Relaxed structures from a DFT study of one N2 molecule in hydrogenated amorphous carbon (a-C:H) with 36% H (modelled as C96H54)

They can include metastable forms, forms that only their symmetry keeps from distorting, and reference structures, such as a clean host or a free molecule. Many lattices were held, and may come from another functional. Learned potentials proposed many of the starting structures, and made any amorphous part.

A cell of the film with one added N2 (96 C, 54 H and 2 N atoms), relaxed in r2SCAN+rVV10:
152
Lattice="10.7473 0.3536 -0.4012 0.3643 10.5451 0.0131 -0.4098 0.0125 10.3852" pbc="T T T"
C 10.004 5.808 -0.059
H 1.208 2.856 0
N 2.615 0.495 0.199
C 3.401 7.876 0.154
C 0.444 7.99 0.2
C 9.791 10.339 0.182
H 5.837 2.475 0.338
C 6.426 5.496 0.258
C 7.74 5.816 0.251
C 8.105 8.329 0.378
H 3.541 2.444 0.47
H 3.911 4.145 0.513
H 1.234 4.962 0.461
H 10.584 1.587 0.583
H 2.638 5.992 0.737
C 10.324 8.076 0.764
C 6.684 8.744 0.764
C 5.482 6.575 0.882
C 9.75 1.03 1.03
H 8.882 1.704 0.986
C 8.296 6.94 1.045
C 9.282 9.119 1.002
N 3.607 10.535 0.981
C 9.81 6.725 1.134
H 3.254 8.213 1.184
H 6.687 9.73 1.249
H 4.67 6.08 1.426
C 6.216 7.623 1.773
H 4.231 1.442 2.227
C 7.537 7.115 2.301
C 8.906 9.34 2.441
C 10.026 0.802 2.538
C 10.333 6.293 2.481
H 1.632 1.876 2.644
H 3.582 3.713 2.728
H 0.396 5.214 2.823
H 4.901 9.085 2.773
H 7.44 6.197 2.892
H 9.845 1.774 3.013
C 5.552 8.239 3.019
C 9.358 10.39 3.148
C 1.779 0.964 3.236
H 5.872 2.844 3.168
H 10.616 3.867 3.219
C 8.054 8.248 3.168
C 4.406 1.278 3.291
C 0.734 0.124 3.353
H 5.125 0.455 3.366
H 4.481 5.822 3.375
H 8.069 3.798 3.473
H 7.81 2.019 3.579
H 4.939 7.528 3.582
C 3.986 3.689 3.748
C 10.021 6.715 3.739
C 5.034 2.565 3.82
C 6.754 8.672 3.84
H 1.235 9.752 3.945
C 3.083 0.918 4.031
C 4.688 4.978 4.018
H 1.897 3.348 4.122
C 10.107 3.934 4.17
C 9.076 7.771 4.165
C 8.762 3.918 4.298
C 7.712 1.381 4.441
C 8.667 10.73 4.426
H 3.533 10.453 4.475
C 2.813 3.34 4.724
C 10.716 6.16 4.907
C 5.605 5.039 4.985
C 6.836 9.209 5.05
C 2.971 1.904 5.249
H 6.192 5.942 5.159
C 5.488 2.477 5.277
H 2.283 5.294 5.266
C 9.217 8.51 5.294
H 0.849 1.476 5.395
C 6.781 1.661 5.546
C 8.222 9.655 5.496
C 8.38 4.2 5.672
H 5.971 9.399 5.684
H 6.399 0.688 5.794
C -0.069 4.285 5.781
C 2.506 4.375 5.817
H 0.461 8.849 5.785
C 5.773 3.879 5.912
C 1.725 1.516 6.049
C 10.58 8.491 5.956
C 4.304 1.842 6.085
C 0.328 6.714 6.23
H 4.495 0.774 6.274
C 9.5 4.57 6.341
H 10.113 10.802 6.32
H 1.856 0.51 6.484
C 7.204 3.789 6.523
C 1.237 3.967 6.572
H 3.691 5.857 6.729
C 7.407 2.268 6.901
C 3.485 4.814 6.954
C 8.228 10.093 7.042
C 1.535 2.517 7.14
H 5.303 6.645 7.123
C 4.792 4.038 7.162
H 7.427 5.748 7.247
C 8.896 1.833 7.337
C 9.561 10.864 7.266
C 4.271 2.59 7.452
C 0.8 6.293 7.476
H 8.314 9.116 7.53
C 9.863 2.723 7.663
C 7.194 4.762 7.675
C 9.654 4.253 7.815
C 1.19 4.922 7.789
C 7.089 10.76 7.832
C 6.501 1.548 7.941
C 0.018 8.425 7.864
C 2.843 2.472 7.997
C 5.736 4.813 8.206
C 5.381 6.303 8.161
C 10.391 9.886 8.161
C 0.567 2.117 8.303
C 2.629 4.836 8.295
H 2.805 1.452 8.41
C 0.59 7.23 8.427
H 6.459 10.082 8.39
H 0.77 1.073 8.566
C 5.17 2.021 8.591
C 8.341 4.435 8.638
H 6.246 6.839 8.558
H 4.723 1.077 8.935
C 0.243 4.406 8.894
H 8.156 3.425 9.026
C 4.202 6.636 8.989
H 5.881 8.577 9.04
C 2.551 3.46 9.081
C 3.03 6.006 9.108
C 1.024 3.158 9.351
C 5.783 4.301 9.668
H 7.853 8.293 9.679
C 10.58 9.814 9.687
H 6.755 3.843 9.772
C 8.442 5.318 9.843
H 4.739 9.621 9.845
C 4.978 3.014 9.866
C 0.744 6.882 9.853
H 2.666 8.675 9.851
H 8.578 10.654 9.885
C 5.321 8.706 9.967
C 0.149 5.396 10.088
C 3.505 3.277 10.244
C 2.223 6.643 10.224
C 4.413 7.514 10.171
H 0.702 10.082 10.335

A cell of the film with one added N2 (96 C, 54 H and 2 N atoms), relaxed in r2SCAN+rVV10:
152
Lattice="10.7473 0.3536 -0.4012 0.3643 10.5451 0.0131 -0.4098 0.0125 10.3852" pbc="T T T"
C 9.919 5.799 -0.09
H 1.12 2.841 -0.007
C 3.309 7.916 0.12
C 6.334 5.522 0.22
C 7.649 5.842 0.199
C 0.359 7.96 0.151
C 9.84 10.348 0.205
H 3.452 2.253 0.327
H 5.701 2.494 0.322
C 8.038 8.367 0.341
H 1.156 4.951 0.44
H 3.745 3.97 0.604
H 9.861 1.856 0.736
H 2.556 6.028 0.72
C 10.256 8.064 0.733
C 6.608 8.77 0.738
C 5.395 6.601 0.844
C 8.215 6.963 0.994
C 9.242 9.132 0.982
C 10.165 0.862 1.07
C 9.725 6.721 1.098
H 3.174 8.264 1.151
H 6.615 9.747 1.237
H 0.484 0.465 1.256
N 7.962 2.78 1.308
N 7.342 1.854 1.367
H 4.585 6.105 1.391
C 6.138 7.638 1.732
H 4.158 1.25 2.249
C 7.457 7.125 2.251
C 10.235 6.271 2.445
C 8.851 9.337 2.422
H 1.754 1.536 2.471
C 10.04 0.752 2.612
H 3.493 3.615 2.712
H 0.289 5.183 2.78
H 7.362 6.198 2.83
H 4.81 9.076 2.753
H 9.796 1.751 2.999
C 5.472 8.232 2.983
C 7.976 8.244 3.132
C 9.309 10.371 3.15
H 5.799 2.775 3.168
H 10.515 3.849 3.195
C 1.8 0.794 3.275
C 4.366 1.169 3.325
H 4.396 5.742 3.32
H 5.116 0.38 3.441
H 7.96 3.823 3.469
H 4.866 7.504 3.533
C 0.685 0.114 3.594
H 7.829 2.044 3.667
C 3.904 3.608 3.729
C 9.926 6.683 3.706
C 4.96 2.492 3.813
C 6.672 8.661 3.807
C 4.603 4.906 3.977
C 3.068 0.818 4.099
H 1.819 3.247 4.115
C 10.01 3.907 4.15
C 8.984 7.743 4.133
C 8.665 3.913 4.285
H 1.105 9.936 4.42
C 8.598 10.699 4.425
C 7.666 1.36 4.472
H 3.542 10.38 4.598
C 2.737 3.268 4.716
C 5.515 4.99 4.947
C 10.626 6.12 4.874
C 6.748 9.182 5.024
H 6.095 5.9 5.109
H 2.199 5.235 5.227
C 2.914 1.845 5.271
C 5.414 2.434 5.277
C 9.121 8.47 5.27
H 0.79 1.439 5.405
C 10.592 4.6 5.362
C 8.13 9.618 5.479
C 6.712 1.629 5.557
C 8.294 4.178 5.663
H 0.364 8.801 5.746
H 5.881 9.365 5.657
H 6.332 0.655 5.8
C 2.423 4.326 5.795
C 5.688 3.847 5.895
C 10.485 8.447 5.92
C 1.66 1.474 6.064
C 4.237 1.808 6.104
C 0.238 6.674 6.195
H 4.435 0.745 6.314
C 9.419 4.537 6.328
H 10.008 10.783 6.287
H 1.776 0.472 6.513
C 7.117 3.769 6.511
C 1.154 3.929 6.556
H 3.594 5.831 6.696
C 7.324 2.248 6.903
C 3.398 4.788 6.932
C 8.131 10.066 7.028
C 1.456 2.485 7.138
C 4.707 4.022 7.144
H 5.201 6.638 7.082
H 7.341 5.734 7.219
C 9.467 10.834 7.241
C 8.811 1.805 7.334
C 0.713 6.257 7.442
C 10.669 8.738 7.415
C 4.192 2.574 7.451
H 8.215 9.092 7.521
C 9.779 2.693 7.662
C 7.105 4.753 7.654
C 9.568 4.224 7.803
C 1.106 4.893 7.768
C 7.003 10.746 7.832
C 6.42 1.536 7.946
C 2.759 2.455 7.994
C 5.29 6.31 8.124
C 10.29 9.84 8.111
C 5.644 4.814 8.181
C 0.485 2.088 8.3
C 2.546 4.823 8.285
H 2.725 1.438 8.423
C 0.5 7.197 8.386
H 6.378 10.073 8.399
H 6.156 6.855 8.508
H 0.691 1.046 8.573
C 5.089 2.017 8.594
C 8.25 4.424 8.618
H 4.643 1.075 8.947
C 0.157 4.381 8.876
H 8.055 3.42 9.017
C 4.114 6.653 8.957
H 5.748 8.662 9.009
C 2.457 3.444 9.072
C 2.948 6.011 9.088
C 0.935 3.138 9.342
C 5.669 4.314 9.649
H 7.78 8.342 9.64
C 10.523 9.768 9.616
C 4.866 3.021 9.847
H 6.64 3.849 9.756
C 8.353 5.322 9.807
C 0.658 6.859 9.813
H 2.584 8.73 9.823
H 4.611 9.663 9.9
C 5.218 8.752 9.958
H 8.628 10.834 10.009
C 0.068 5.378 10.064
C 4.322 7.544 10.138
C 3.389 3.192 10.228
C 2.136 6.663 10.196
H 0.699 9.991 10.193

A cell of the film with one added N2 (96 C, 54 H and 2 N atoms), relaxed in r2SCAN+rVV10:
152
Lattice="10.3163 0.1272 0.0438 0.1271 10.4999 -0.0639 0.0438 -0.0637 10.2282" pbc="T T T"
C 4.468 6.599 0.026
C 3.788 0.319 0.088
C 6.375 8.513 0.087
C 8.236 10.038 0.131
C 5.034 4.101 0.249
C 9.703 10.381 0.235
H 9.639 0.955 0.448
H 6.407 1.629 0.542
H 3.894 7.402 0.493
C 0.982 8.385 0.743
H 8.828 2.926 0.91
C 2.283 9.186 0.853
C 4.75 0.365 1.03
H 3.825 2.566 0.961
C 4.483 5.417 0.975
C 8.823 6.754 1.045
C 7.801 5.58 1.214
C 5.622 1.603 1.296
C 4.811 2.925 1.272
C 2.984 5.211 1.306
C 10.185 6.309 1.414
C 6.551 6.438 1.433
C 0.977 6.956 1.397
H 0.272 1.728 1.514
C 10.23 9.57 1.458
H 7.25 3.023 1.646
C 6.498 9.003 1.559
C 7.79 9.939 1.592
H 0.286 4.081 1.697
C 5.156 9.67 1.808
C 8.313 3.09 1.862
C 5.35 5.836 2.078
C 2.185 6.38 2.082
C 10.039 5.033 2.202
C 8.444 7.659 2.197
C 8.924 9.064 2.159
C 2.738 9.537 2.204
H 2.333 3.275 2.321
C 8.485 4.583 2.297
H 2.888 7.187 2.271
C 6.931 7.688 2.258
C 3.051 4.098 2.448
H 4.852 6.729 2.44
C 10.247 1.49 2.531
C 4.131 9.142 2.491
C 7.59 0.682 2.628
C 6.256 1.35 2.626
C 4.462 3.534 2.649
C 0.471 10.379 2.605
C 8.708 1.87 2.783
C 1.878 10.109 3.049
H 8.821 7.189 3.107
H 0.507 1.942 3.208
C 5.272 4.825 3.233
H 4.313 8.307 3.163
H 8.989 9.298 3.217
H 6.57 7.611 3.294
C 0.345 5.216 3.527
C 1.758 5.814 3.486
H 7.677 0.176 3.593
H 10.238 10.219 3.554
C 5.591 1.625 3.767
C 4.431 2.514 3.762
C 7.99 4.698 3.788
C 2.833 4.805 3.806
H 4.048 6.539 3.85
H 10.041 6.151 3.971
C 4.191 5.498 4.142
H 8.18 5.725 4.078
H 6.41 3.372 4.232
C 6.469 4.448 4.193
H 1.774 6.646 4.195
C 8.66 2.244 4.31
C 0.12 4.024 4.376
C 2.294 10.29 4.491
H 3.213 0.107 4.562
C 8.967 3.765 4.612
H 9.492 1.67 4.748
C 3.553 2.645 4.777
C 1.118 3.342 4.942
C 2.548 3.764 4.881
H 6.326 0.106 5.034
H 1.578 0.586 5.029
C 6.21 1.189 5.072
H 4.176 8.413 5.2
H 8.884 8.726 5.199
C 7.492 1.946 5.292
C 2.161 9.025 5.289
H 9.123 6.564 5.4
H 0.903 2.459 5.543
C 4.75 5.529 5.534
H 7.277 9.402 5.515
H 3.59 1.966 5.626
C 5.959 4.925 5.619
C 3.182 8.191 5.592
H 1.166 8.781 5.669
H 5.554 1.403 5.921
H 2.754 4.238 5.86
C 8.263 6.412 6.041
C 8.092 8.822 5.95
C 8.701 3.825 6.125
C 7.656 2.744 6.349
C 7.597 7.491 6.418
H 1.039 5.478 6.476
H 9.628 3.563 6.645
C 3.097 7.109 6.558
C 4.008 6.079 6.668
C 8.147 5.131 6.77
C 6.624 4.731 6.996
H 8.613 10.53 7.249
C 0.922 6.228 7.254
H 5.71 8.006 7.331
C 8.554 9.436 7.268
C 6.807 3.273 7.388
C 1.923 7.169 7.468
H 9.54 9.038 7.518
C 6.718 7.706 7.648
H 4.015 4.291 7.806
C 4.278 5.353 7.972
H 2.542 10.02 7.973
N 1.499 1.98 8.058
C 8.913 5.471 8.065
C 10.083 6.423 8.061
C 7.463 8.952 8.245
C 5.873 5.3 8.258
H 3.804 8.862 8.265
H 6.736 9.774 8.299
H 9.319 4.527 8.455
C 1.821 8.093 8.528
C 2.825 9.193 8.647
C 6.646 3.04 8.694
C 6.594 6.553 8.718
N 0.703 2.229 8.795
H 6.956 2.1 9.142
C 7.97 6.06 9.118
C 10.007 7.316 9.13
C 3.609 5.794 9.264
C 6.283 4.269 9.506
H 1.943 4.433 9.545
C 0.796 7.957 9.477
H 3.741 1.096 9.619
H 10.31 10.112 9.55
H 4.336 3.769 9.733
C 7.823 8.639 9.693
C 8.69 7.261 9.841
H 5.741 9.112 9.775
H 7.618 0.256 9.87
H 8.42 4.127 9.929
C 2.678 5.097 9.995
C 2.999 9.671 10.041
C 7.659 4.889 10.068
C 5.992 6.993 10.151

A cell of the film with one added N2 (96 C, 54 H and 2 N atoms), relaxed in r2SCAN+rVV10:
152
Lattice="10.3163 0.1272 0.0438 0.1271 10.4999 -0.0639 0.0438 -0.0637 10.2282" pbc="T T T"
C 4.508 6.586 0.016
C 3.829 0.307 0.078
C 6.415 8.501 0.076
C 8.276 10.025 0.121
C 5.074 4.089 0.239
C 9.743 10.368 0.224
H 9.679 0.943 0.436
H 6.448 1.616 0.532
H 3.933 7.39 0.483
C 1.022 8.373 0.733
C 2.323 9.174 0.843
H 8.865 2.914 0.899
C 4.79 0.353 1.02
H 3.865 2.554 0.951
C 4.523 5.405 0.964
C 8.863 6.742 1.034
C 7.841 5.567 1.204
C 5.662 1.59 1.286
C 4.851 2.912 1.262
C 3.024 5.198 1.295
C 10.225 6.296 1.403
C 6.59 6.426 1.423
C 1.017 6.944 1.386
C 10.27 9.557 1.447
H 0.312 1.716 1.502
C 6.538 8.991 1.549
H 7.289 3.012 1.638
C 7.83 9.927 1.582
H 0.326 4.068 1.687
C 5.196 9.657 1.798
C 8.352 3.077 1.852
C 5.39 5.823 2.068
C 2.225 6.367 2.072
C 8.964 9.052 2.149
C 10.079 5.021 2.192
C 8.484 7.647 2.187
C 6.971 7.675 2.247
C 2.778 9.525 2.195
H 2.374 3.263 2.311
C 8.525 4.571 2.287
H 2.928 7.175 2.26
C 3.091 4.085 2.438
H 4.892 6.717 2.429
C 10.287 1.478 2.52
C 4.171 9.129 2.481
C 7.63 0.67 2.617
C 6.296 1.338 2.616
C 4.503 3.522 2.639
C 0.511 10.367 2.594
C 8.748 1.858 2.772
C 1.918 10.097 3.038
H 8.861 7.177 3.097
H 0.547 1.931 3.196
C 5.312 4.812 3.222
H 4.352 8.295 3.153
H 9.029 9.285 3.207
H 6.61 7.598 3.284
C 0.385 5.204 3.516
C 1.798 5.801 3.475
H 10.278 10.207 3.544
H 7.718 0.164 3.583
C 5.631 1.613 3.757
C 4.471 2.502 3.752
C 8.031 4.686 3.777
C 2.873 4.793 3.796
H 4.088 6.527 3.84
H 10.081 6.139 3.96
C 4.231 5.486 4.132
H 8.221 5.713 4.068
H 6.45 3.36 4.222
C 6.509 4.436 4.182
H 1.814 6.633 4.184
C 8.7 2.232 4.3
C 0.16 4.011 4.365
C 2.333 10.278 4.481
H 3.252 0.095 4.552
C 9.008 3.753 4.602
H 9.532 1.658 4.738
C 3.593 2.633 4.766
C 1.158 3.33 4.932
C 2.588 3.752 4.871
H 6.366 0.093 5.024
H 1.617 0.573 5.019
C 6.25 1.177 5.062
H 4.216 8.401 5.19
H 8.925 8.714 5.19
C 7.532 1.934 5.282
C 2.201 9.013 5.279
H 9.164 6.552 5.39
H 0.943 2.447 5.532
C 4.79 5.517 5.524
H 7.319 9.39 5.505
H 3.63 1.954 5.616
C 5.999 4.912 5.608
C 3.221 8.179 5.582
H 1.206 8.768 5.659
H 2.794 4.226 5.85
H 5.594 1.392 5.911
C 8.133 8.811 5.94
C 8.303 6.4 6.031
C 8.742 3.813 6.114
C 7.696 2.732 6.338
C 7.638 7.48 6.408
H 1.079 5.465 6.465
C 3.137 7.096 6.548
H 9.669 3.551 6.635
C 4.048 6.067 6.657
C 8.188 5.119 6.759
C 6.664 4.719 6.986
C 0.962 6.216 7.244
H 8.653 10.518 7.239
H 5.75 7.994 7.32
C 8.594 9.424 7.258
C 6.848 3.261 7.377
C 1.964 7.156 7.458
H 9.58 9.027 7.509
C 6.758 7.694 7.638
H 4.056 4.279 7.796
N 1.589 1.985 8.044
C 4.318 5.34 7.962
H 2.586 10.006 7.962
C 8.953 5.459 8.055
C 10.123 6.411 8.051
C 5.913 5.288 8.248
C 7.503 8.94 8.235
H 3.846 8.846 8.258
H 6.776 9.762 8.289
H 9.359 4.515 8.444
C 1.862 8.081 8.518
C 2.866 9.179 8.637
N 0.743 2.19 8.738
C 6.686 3.028 8.683
C 6.634 6.541 8.707
H 6.996 2.088 9.131
C 8.01 6.047 9.107
C 10.047 7.304 9.12
C 3.648 5.781 9.253
C 6.323 4.257 9.495
H 1.983 4.419 9.535
C 0.837 7.945 9.467
H 10.35 10.099 9.54
H 3.782 1.084 9.609
H 4.376 3.756 9.723
C 7.863 8.627 9.683
C 8.73 7.249 9.83
H 5.781 9.1 9.765
H 7.658 0.244 9.86
H 8.46 4.115 9.918
C 2.718 5.084 9.984
C 3.039 9.659 10.031
C 7.699 4.877 10.057
C 6.031 6.981 10.14

A cell of the film with one added N2 (96 C, 54 H and 2 N atoms), relaxed in r2SCAN+rVV10:
152
Lattice="10.3163 0.1272 0.0438 0.1271 10.4999 -0.0639 0.0438 -0.0637 10.2282" pbc="T T T"
C 4.547 6.583 0.017
C 3.867 0.305 0.081
C 6.455 8.498 0.078
C 8.317 10.022 0.123
C 5.116 4.085 0.24
C 9.784 10.364 0.226
H 9.72 0.939 0.439
H 6.488 1.611 0.533
H 3.973 7.386 0.484
C 1.063 8.369 0.735
C 2.363 9.169 0.844
H 8.905 2.91 0.899
C 4.83 0.35 1.022
H 3.906 2.551 0.953
C 4.564 5.401 0.965
C 8.904 6.739 1.036
C 7.882 5.565 1.205
C 5.703 1.586 1.288
C 4.892 2.909 1.263
C 3.065 5.194 1.296
C 10.266 6.293 1.404
C 6.631 6.423 1.424
C 1.058 6.94 1.387
C 10.31 9.553 1.449
H 0.353 1.713 1.504
H 7.329 3.008 1.639
C 6.578 8.988 1.55
C 7.87 9.924 1.583
H 0.366 4.065 1.689
C 5.236 9.654 1.8
C 8.393 3.074 1.853
C 5.43 5.82 2.069
C 2.266 6.363 2.072
C 10.12 5.018 2.193
C 8.524 7.643 2.188
C 7.012 7.672 2.248
C 9.005 9.048 2.151
C 2.819 9.52 2.196
H 2.415 3.259 2.313
C 8.565 4.568 2.288
H 2.97 7.17 2.26
C 3.132 4.082 2.439
H 4.932 6.713 2.43
C 10.328 1.474 2.522
C 4.212 9.126 2.483
C 7.671 0.667 2.619
C 6.336 1.335 2.618
C 4.544 3.519 2.641
C 0.552 10.363 2.596
C 8.789 1.855 2.773
C 1.958 10.093 3.04
H 8.901 7.173 3.098
H 0.588 1.927 3.198
C 5.353 4.809 3.224
H 4.393 8.291 3.155
H 9.07 9.282 3.208
H 6.651 7.595 3.285
C 0.426 5.201 3.517
C 1.839 5.798 3.476
H 10.318 10.204 3.546
H 7.759 0.161 3.584
C 5.672 1.61 3.759
C 4.512 2.499 3.754
C 8.071 4.683 3.778
C 2.914 4.79 3.797
H 4.129 6.524 3.841
H 10.122 6.136 3.961
C 4.272 5.483 4.133
H 8.261 5.71 4.068
H 6.491 3.356 4.223
C 6.55 4.433 4.184
H 1.855 6.631 4.184
C 8.741 2.229 4.301
C 0.201 4.008 4.367
C 2.374 10.274 4.483
H 3.292 0.092 4.554
C 9.048 3.751 4.603
H 9.574 1.656 4.739
C 3.634 2.63 4.768
C 1.199 3.328 4.934
C 2.63 3.749 4.872
H 6.407 0.091 5.027
H 1.657 0.57 5.02
C 6.291 1.175 5.064
H 4.257 8.398 5.191
H 8.964 8.711 5.191
C 7.574 1.932 5.284
C 2.242 9.009 5.281
H 9.202 6.55 5.39
H 0.984 2.445 5.536
C 4.831 5.513 5.525
H 7.358 9.388 5.506
H 3.672 1.952 5.619
C 6.039 4.909 5.61
C 3.263 8.175 5.584
H 1.247 8.765 5.661
H 5.636 1.391 5.913
H 2.836 4.224 5.851
C 8.172 8.808 5.942
C 8.342 6.398 6.031
C 8.783 3.811 6.115
C 7.739 2.729 6.34
C 7.677 7.477 6.409
H 1.12 5.463 6.467
C 3.178 7.093 6.55
H 9.71 3.552 6.635
C 4.088 6.063 6.659
C 8.228 5.117 6.76
C 6.705 4.715 6.987
C 1.002 6.213 7.245
H 8.691 10.516 7.24
H 5.79 7.992 7.322
C 8.633 9.421 7.259
C 6.89 3.258 7.379
C 2.004 7.154 7.46
H 9.62 9.025 7.51
C 6.798 7.691 7.639
H 4.096 4.275 7.797
C 4.359 5.336 7.963
H 2.617 10.008 7.967
N 1.589 2.032 8.112
C 8.993 5.457 8.055
C 10.163 6.409 8.052
C 5.954 5.284 8.249
C 7.543 8.937 8.237
H 3.883 8.851 8.254
H 6.816 9.759 8.291
H 9.398 4.513 8.444
C 1.902 8.078 8.52
C 2.903 9.18 8.638
N 0.627 2.18 8.652
C 6.731 3.025 8.685
C 6.674 6.539 8.709
H 7.046 2.088 9.134
C 8.05 6.045 9.108
C 10.087 7.302 9.121
C 3.689 5.777 9.254
C 6.365 4.254 9.497
H 2.028 4.41 9.534
C 0.877 7.942 9.468
H 10.391 10.095 9.542
H 3.82 1.081 9.611
H 4.419 3.752 9.723
C 7.903 8.624 9.685
C 8.77 7.246 9.832
H 5.822 9.097 9.767
H 7.7 0.242 9.861
H 8.502 4.113 9.919
C 2.759 5.077 9.985
C 3.079 9.656 10.034
C 7.74 4.875 10.058
C 6.071 6.978 10.141

A cell of the film with one added N2 (96 C, 54 H and 2 N atoms), relaxed in r2SCAN+rVV10:
152
Lattice="10.3738 -0.4074 0.0227 -0.4017 10.5563 0.1752 0.0237 0.1785 10.1646" pbc="T T T"
C 5.763 2.316 0.232
C 5.974 4.817 0.248
C 5.147 7.208 0.187
H 1.236 9.323 0.291
C 3.737 9.302 0.321
C 4.981 3.68 0.382
C 4.957 1.032 0.639
C 3.392 1.384 0.556
H 9.665 6.024 0.686
C 0.768 2.176 0.845
C 6.179 6.204 0.83
H 7.142 8.908 0.816
H 10.13 2.175 0.932
H 6.654 2.392 0.859
H 2.095 6.345 0.978
C 8.723 6.461 1.018
H 3.014 9.663 1.05
H 2.834 0.591 1.065
C 3.166 6.228 1.126
C 4.544 8.312 1.153
C 3.064 2.63 1.263
H 1.284 7.899 1.302
H 0.74 1.217 1.387
C 1.817 3.048 1.462
C 4.088 3.634 1.558
H 1.088 5.068 1.948
C 6.892 8.942 1.879
C 5.361 0.308 1.99
C 3.308 4.894 1.989
H 7.338 1.151 2.102
C 3.713 7.369 2.087
C 5.413 9.288 2.063
C 8.589 7.04 2.222
H -0.285 9.538 2.238
C 1.849 4.343 2.257
C 1.449 8.3 2.286
H 7.555 9.687 2.314
H 4.724 3.298 2.384
C 6.17 6.441 2.367
H 4.466 0.281 2.634
C 7.215 7.596 2.607
C 6.485 0.977 2.767
H 6.595 5.556 2.865
C 2.618 8.051 2.895
C 0.229 8.858 2.932
H 9.469 4.549 2.985
C 4.715 6.664 3.056
C 9.744 7.203 3.134
H 5.201 9.004 3.096
C 3.983 5.276 3.336
N 9.669 1.026 3.425
H 8.264 3.01 3.367
H 6.842 0.207 3.467
H 4.84 4.622 3.532
N 9.075 0.133 3.729
C 6.341 2.155 3.682
H 7.238 7.837 3.678
H 1.266 0.076 3.792
C 1.801 4.134 3.776
H 2.084 3.076 3.94
C -0.118 6.661 3.901
C 7.378 2.951 3.986
C 9.8 4.857 3.984
C 0.584 9.592 4.208
H -0.028 3.297 4.312
C 2.746 8.369 4.329
H 4.474 2.997 4.392
C 2.949 4.9 4.408
C 4.896 7.293 4.403
C 0.454 4.264 4.499
H 0.76 6.901 4.499
H 8.916 4.788 4.614
C 5.264 2.311 4.712
H 4.751 1.367 4.918
H 5.817 7.055 4.936
H -0.291 9.668 4.857
C 1.728 9.03 4.966
C 3.914 7.941 5.061
C 7.341 3.483 5.4
H 9.035 2.189 5.504
H 7.301 4.578 5.492
H 5.55 10.334 5.61
C 3.083 4.687 5.745
H 5.047 5.473 5.792
H 8.786 6.716 5.84
C 6.049 2.847 5.941
C 0.636 4.255 5.991
C 6.69 0.251 6.07
H 3.683 10.382 6.09
C 8.545 2.862 6.211
H 7.729 9.222 6.215
C 1.831 9.448 6.344
C 1.903 4.213 6.549
C 4.384 4.951 6.485
C 4.037 8.323 6.522
H 9.654 0.701 6.578
H 3.785 2.046 6.553
C 7.438 10.209 6.571
H 5.104 8.548 6.691
C 6.501 1.574 6.751
C 9.727 3.739 6.838
C 8.532 6.264 6.794
H -0.229 9.539 6.814
C 3.264 9.625 6.77
C 5.168 3.661 6.955
C 0.783 9.761 7.142
C 8.759 0.52 7.2
H 2.474 1.175 7.295
C 7.926 1.872 7.275
C 9.108 5.037 7.345
C 4.302 2.487 7.401
C 4.066 5.885 7.634
C 3.706 7.295 7.589
H 7.069 7.672 7.599
C 7.635 6.75 7.685
C 5.468 1.58 7.934
C 2.076 3.625 7.912
H 9.797 1.96 7.978
C 2.649 0.625 8.218
C 9.991 2.997 8.172
C 3.366 10.137 8.182
C 5.712 3.887 8.391
C 9.299 -0.088 8.52
C 5 0.286 8.51
C 3.349 2.986 8.498
H 8.953 9.38 8.538
C 1.018 10.319 8.531
C 0.988 3.222 8.605
C 8.637 4.854 8.599
C 7.732 2.376 8.717
C 3.378 7.68 8.85
C 6.226 2.542 8.917
C 4.025 5.465 8.922
C 7.598 5.888 8.925
C 0.362 0.636 9.078
C 8.816 3.457 9.087
C 6.437 4.972 9.135
C 4.347 4.032 9.176
C 2.998 9.038 9.238
H 8.547 0.002 9.311
C 2.734 1.744 9.302
H 0.916 8.245 9.256
H 8.003 1.556 9.386
C 1.461 9.179 9.442
C 1.175 2.04 9.521
H 5.64 7.851 9.479
C 4.988 0.095 9.832
C 3.847 6.629 9.88
H 7.537 7.752 9.931
H 0.252 0.18 10.068
H 9.024 3.413 10.159
C 7.585 6.711 10.261
